Relaxed point defects in ZrNb4SiSn2 (I4/mcm)

Each is one defect in a periodic cell, named by the atoms that it adds and removes. Nearby atoms may have rearranged, and its site needn't be the most stable one. Unless it was free, the lattice is the bulk crystal's, which may come from another functional.

One interstitial He atom (HeNb8Si2Sn4Zr2), relaxed in PBEsol with the lattice free:
17
Lattice="0 -0.0001 5.156 5.37 -5.37 -7.734 5.3592 5.3592 7.734" pbc="T T T"
Nb 6.067 -3.303 -2.624
Sn 3.507 -1.889 -2.624
Nb 4.637 -3.201 -0.046
Sn 7.181 -1.87 -0.046
Nb 2.239 -0.775 -0.046
Zr 5.272 0.039 1.224
He 6.404 -1.092 2.532
Nb 8.614 -0.756 2.532
Nb 2.224 0.707 2.532
Zr 5.272 0.039 3.84
Nb 8.512 0.675 5.11
Sn 3.473 1.838 5.11
Nb 6.086 3.073 5.11
Sn 7.2 1.804 7.688
Nb 4.604 3.088 7.688
Si 5.38 5.291 8.977
Si 5.38 5.291 11.555
